Relaxed structures: R-3m YOF(01-12) on R-3m Al4C3(0001)

3 cells of YOF(01-12) on 8 of Al4C3(0001), with [01-1-1] along [1-210]; the film is strained by +1.6% and +0.2% in the plane and −0.8% along its normal. The learned potential PET-MAD placed the film on the substrate, for up to three pairs of terminations. DFT then relaxed up to 6 Å on each side of the interface, with the rest of the substrate held and the rest of the film rigid, and the same atoms of each slab alone.

The interface (96 Al, 72 C, 36 F, 36 O and 36 Y atoms), relaxed in r2SCAN+rVV10:
276
Lattice="6.6608 0 0 0 11.5369 0 0 0 56" pbc="T T F"
Al 3.329 1.918 6.881
Al 6.659 1.918 6.881
Al 1.663 4.802 6.881
Al 4.994 4.802 6.881
Al 3.329 7.687 6.881
Al 6.659 7.687 6.881
Al 1.663 10.571 6.881
Al 4.994 10.571 6.881
C 1.663 2.879 7.118
C 4.994 2.879 7.118
C 3.329 5.763 7.118
C 6.659 5.763 7.118
C 1.663 8.647 7.118
C 4.994 8.647 7.118
C 3.329 11.532 7.118
C 6.659 11.532 7.118
Al 1.667 2.881 9.06
Al 4.997 2.881 9.06
Al 0.002 5.765 9.06
Al 3.332 5.765 9.06
Al 1.667 8.649 9.06
Al 4.997 8.649 9.06
Al 0.002 11.533 9.06
Al 3.332 11.533 9.06
C 0 1.919 10.066
C 3.33 1.919 10.066
C 1.665 4.804 10.066
C 4.996 4.804 10.066
C 0 7.688 10.066
C 3.33 7.688 10.066
C 1.665 10.572 10.066
C 4.996 10.572 10.066
Al 1.667 0.957 11.048
Al 4.997 0.957 11.048
Al 0.001 3.841 11.048
Al 3.332 3.841 11.048
Al 1.667 6.725 11.048
Al 4.997 6.725 11.048
Al 0.001 9.609 11.048
Al 3.332 9.609 11.048
C 1.665 0.961 12.957
C 4.996 0.961 12.957
C 0 3.846 12.957
C 3.33 3.846 12.957
C 1.665 6.73 12.957
C 4.996 6.73 12.957
C 0 9.614 12.957
C 3.33 9.614 12.957
Al 0 1.923 13.294
Al 3.33 1.923 13.294
Al 1.665 4.807 13.294
Al 4.996 4.807 13.294
Al 0 7.691 13.294
Al 3.33 7.691 13.294
Al 1.665 10.575 13.294
Al 4.996 10.575 13.294
Al 1.665 0.961 15.113
Al 4.996 0.961 15.113
Al 0 3.846 15.113
Al 3.33 3.846 15.113
Al 1.665 6.73 15.113
Al 4.996 6.73 15.113
Al 0 9.614 15.113
Al 3.33 9.614 15.113
C 0 1.923 15.45
C 3.33 1.923 15.45
C 1.665 4.807 15.45
C 4.996 4.807 15.45
C 0 7.691 15.45
C 3.33 7.691 15.45
C 1.665 10.575 15.45
C 4.996 10.575 15.45
Al 0 1.923 17.362
Al 3.33 1.923 17.362
Al 1.665 4.807 17.362
Al 4.996 4.807 17.362
Al 0 7.691 17.362
Al 3.33 7.691 17.362
Al 1.665 10.575 17.362
Al 4.996 10.575 17.362
C 1.665 0.961 18.353
C 4.996 0.961 18.353
C 0 3.846 18.353
C 3.33 3.846 18.353
C 1.665 6.73 18.353
C 4.996 6.73 18.353
C 0 9.614 18.353
C 3.33 9.614 18.353
Al 0 0 19.344
Al 3.33 0 19.344
Al 1.665 2.884 19.344
Al 4.996 2.884 19.344
Al 0 5.769 19.344
Al 3.33 5.769 19.344
Al 1.665 8.653 19.344
Al 4.996 8.653 19.344
C 0 0 21.256
C 3.33 0 21.256
C 1.665 2.884 21.256
C 4.996 2.884 21.256
C 0 5.769 21.256
C 3.33 5.769 21.256
C 1.665 8.653 21.256
C 4.996 8.653 21.256
Al 1.665 0.961 21.594
Al 4.996 0.961 21.594
Al 0 3.846 21.594
Al 3.33 3.846 21.594
Al 1.665 6.73 21.594
Al 4.996 6.73 21.594
Al 0 9.614 21.594
Al 3.33 9.614 21.594
Al 0 0 23.412
Al 3.33 0 23.412
Al 1.665 2.884 23.412
Al 4.996 2.884 23.412
Al 0 5.769 23.412
Al 3.33 5.769 23.412
Al 1.665 8.653 23.412
Al 4.996 8.653 23.412
C 1.665 0.961 23.749
C 4.996 0.961 23.749
C 0 3.846 23.749
C 3.33 3.846 23.749
C 1.665 6.73 23.749
C 4.996 6.73 23.749
C 0 9.614 23.749
C 3.33 9.614 23.749
Al 4.992 6.724 25.648
Al 0.008 9.628 25.65
Al 1.665 0.966 25.667
Al 4.977 0.976 25.686
Al 0.005 3.817 25.669
Al 3.335 3.842 25.652
Al 1.661 6.734 25.659
Al 3.345 9.603 25.672
C -0.001 5.779 26.628
C 3.344 5.76 26.624
C 1.667 8.648 26.643
C 4.982 8.659 26.634
C 3.336 0.024 26.701
C 1.645 2.877 26.654
C 4.984 2.868 26.674
C 0.02 11.527 26.66
Al 1.686 4.799 27.624
Al 5.013 4.792 27.596
Al 6.612 7.744 27.603
Al 1.675 10.56 27.637
Al 0.023 1.846 27.746
Al 3.247 2.01 27.692
Al 3.342 7.643 27.674
Al 5.072 10.561 27.681
C 5.082 4.764 29.502
C 1.674 4.853 29.52
C 6.588 7.757 29.52
Al 3.396 0.047 29.59
Al 0.027 5.832 29.608
C 3.305 7.605 29.616
C 1.782 10.519 29.561
C 5.046 10.586 29.616
C 6.626 1.825 29.704
C 3.226 2 29.672
Al 4.986 2.851 29.733
Al 1.655 8.59 29.707
Al 3.397 5.669 29.882
Al 4.906 8.664 29.931
Al 1.494 2.999 30.075
Al 0.119 11.411 30.105
F 3.727 5.398 31.741
F 4.624 8.749 31.862
O 1.112 3.361 31.961
O 0.589 11.185 31.998
F 4.411 1.446 32.42
O 0.934 7.24 32.367
Y 2.91 11.17 32.647
Y 6.637 1.597 32.74
Y 3.09 3.335 32.847
Y 3.013 7.272 32.811
Y 6.656 9.157 32.847
Y 0.19 5.306 32.891
F 5.346 3.604 33.367
O 2.21 9.314 33.518
F 5.027 10.753 33.545
O 2.088 1.428 33.59
F 5.214 6.951 33.56
O 2.219 5.221 33.725
O 6.373 1.461 34.998
O 6.471 9.103 35.045
F 3.351 3.277 35.121
O 6.495 5.265 35.124
F 3.229 7.304 35.12
F 3.213 11.117 35.221
Y 1.889 1.413 35.818
Y 1.927 9.177 35.809
Y 5.572 3.364 35.913
Y 1.934 5.294 35.884
Y 5.584 7.198 35.89
Y 5.506 11.059 35.863
F 4.213 1.446 36.62
F 4.206 5.302 36.562
F 4.223 9.146 36.573
O 0.985 11.062 36.637
O 1.055 3.336 36.654
O 1.045 7.227 36.66
O 5.346 3.374 38.141
O 5.346 7.219 38.141
O 5.346 11.065 38.141
F 2.169 1.435 38.203
F 2.169 5.281 38.203
F 2.169 9.126 38.203
Y 0.824 3.358 38.888
Y 0.824 7.204 38.888
Y 0.824 11.05 38.888
Y 4.468 1.455 38.97
Y 4.468 5.301 38.97
Y 4.468 9.146 38.97
O 6.607 1.441 39.717
F 3.123 3.382 39.653
O 6.607 5.287 39.717
F 3.123 7.228 39.653
O 6.607 9.132 39.717
F 3.123 11.074 39.653
O 4.265 1.451 41.213
O 4.265 5.296 41.213
O 4.265 9.142 41.213
F 1.088 3.358 41.275
F 1.088 7.203 41.275
F 1.088 11.049 41.275
Y 6.405 1.436 41.96
Y 3.387 3.378 42.042
Y 6.405 5.281 41.96
Y 3.387 7.224 42.042
Y 6.405 9.127 41.96
Y 3.387 11.069 42.042
F 2.042 1.459 42.725
F 2.042 5.305 42.725
F 2.042 9.151 42.725
O 5.527 3.364 42.789
O 5.527 7.209 42.789
O 5.527 11.055 42.789
O 3.182 3.378 44.283
O 3.182 7.224 44.283
O 3.182 11.069 44.283
F 6.654 1.446 44.357
F 6.654 5.292 44.357
F 6.654 9.137 44.357
Y 2.297 1.453 45.106
Y 5.309 3.372 45.052
Y 2.297 5.298 45.106
Y 5.309 7.218 45.052
Y 2.297 9.144 45.106
Y 5.309 11.063 45.052
F 0.963 3.374 45.803
F 0.963 7.219 45.803
F 0.963 11.065 45.803
O 4.424 1.452 45.892
O 4.424 5.298 45.892
O 4.424 9.143 45.892
O 2.041 1.453 47.317
O 2.041 5.299 47.317
O 2.041 9.144 47.317
F 5.604 3.376 47.422
F 5.604 7.222 47.422
F 5.604 11.068 47.422
Y 4.189 1.451 48.135
Y 1.22 3.374 48.136
Y 4.189 5.297 48.135
Y 1.22 7.22 48.136
Y 4.189 9.143 48.135
Y 1.22 11.065 48.136
O 3.283 3.375 48.87
O 3.283 7.221 48.87
O 3.283 11.066 48.87
F 6.572 1.456 49.016
F 6.572 5.301 49.016
F 6.572 9.147 49.016

The strained slab of R-3m YOF(01-12) alone (36 F, 36 O and 36 Y atoms), relaxed in r2SCAN+rVV10:
108
Lattice="6.6608 0 0 0 11.5369 0 0 0 30.24" pbc="T T F"
F 4.29 1.436 6.593
F 4.291 5.281 6.593
F 4.294 9.127 6.594
O 0.908 3.358 6.742
O 0.908 7.203 6.742
O 0.907 11.049 6.742
Y 0.002 1.435 7.465
Y 2.974 3.357 7.465
Y 0.002 5.28 7.464
Y 2.974 7.202 7.465
Y 0.002 9.126 7.464
Y 2.974 11.049 7.465
F 5.246 3.357 8.165
F 5.246 7.202 8.165
F 5.246 11.051 8.165
O 2.154 1.435 8.279
O 2.154 5.28 8.279
O 2.155 9.126 8.278
O 6.425 1.435 9.703
O 6.424 5.28 9.703
O 6.424 9.126 9.702
F 3.241 3.358 9.792
F 3.241 7.204 9.792
F 3.241 11.05 9.792
Y 1.895 1.433 10.488
Y 5.541 3.359 10.538
Y 1.895 5.278 10.488
Y 5.541 7.204 10.538
Y 1.895 9.124 10.487
Y 5.541 11.05 10.538
F 4.189 1.439 11.233
F 4.189 5.285 11.233
F 4.189 9.13 11.233
O 1.011 3.354 11.302
O 1.011 7.2 11.302
O 1.011 11.046 11.302
O 5.325 3.366 12.796
O 5.325 7.212 12.796
O 5.325 11.057 12.796
F 2.148 1.427 12.858
F 2.148 5.273 12.858
F 2.148 9.118 12.858
Y 0.804 3.351 13.543
Y 0.804 7.196 13.543
Y 0.804 11.042 13.543
Y 4.448 1.447 13.625
Y 4.448 5.293 13.625
Y 4.448 9.139 13.625
F 3.103 3.374 14.308
F 3.103 7.22 14.308
F 3.103 11.066 14.308
O 6.587 1.433 14.372
O 6.587 5.279 14.372
O 6.587 9.124 14.372
O 4.245 1.443 15.868
F 1.068 3.35 15.93
O 4.245 5.289 15.868
F 1.068 7.196 15.93
O 4.245 9.134 15.868
F 1.068 11.041 15.93
Y 6.384 1.428 16.615
Y 6.384 5.274 16.615
Y 6.384 9.119 16.615
Y 3.367 3.37 16.697
Y 3.367 7.216 16.697
Y 3.367 11.062 16.697
F 2.022 1.452 17.38
O 5.506 3.356 17.444
F 2.022 5.297 17.38
O 5.506 7.202 17.444
F 2.022 9.143 17.38
O 5.506 11.047 17.444
O 3.161 3.37 18.938
O 3.161 7.216 18.938
O 3.161 11.062 18.938
F 6.633 1.438 19.012
F 6.633 5.284 19.012
F 6.633 9.129 19.012
Y 5.289 3.364 19.707
Y 5.289 7.21 19.707
Y 5.289 11.056 19.707
Y 2.277 1.445 19.761
Y 2.277 5.29 19.761
Y 2.277 9.136 19.761
O 4.404 1.444 20.547
F 0.943 3.366 20.458
O 4.404 5.29 20.547
F 0.943 7.211 20.458
O 4.404 9.136 20.547
F 0.943 11.057 20.458
O 2.021 1.445 21.972
O 2.021 5.291 21.972
O 2.021 9.136 21.972
F 5.584 3.369 22.078
F 5.584 7.214 22.078
F 5.584 11.06 22.078
Y 4.169 1.444 22.79
Y 1.2 3.366 22.791
Y 4.169 5.289 22.79
Y 1.2 7.212 22.791
Y 4.169 9.135 22.79
Y 1.2 11.057 22.791
O 3.263 3.367 23.526
O 3.263 7.213 23.526
O 3.263 11.059 23.526
F 6.551 1.448 23.671
F 6.551 5.294 23.671
F 6.551 9.139 23.671
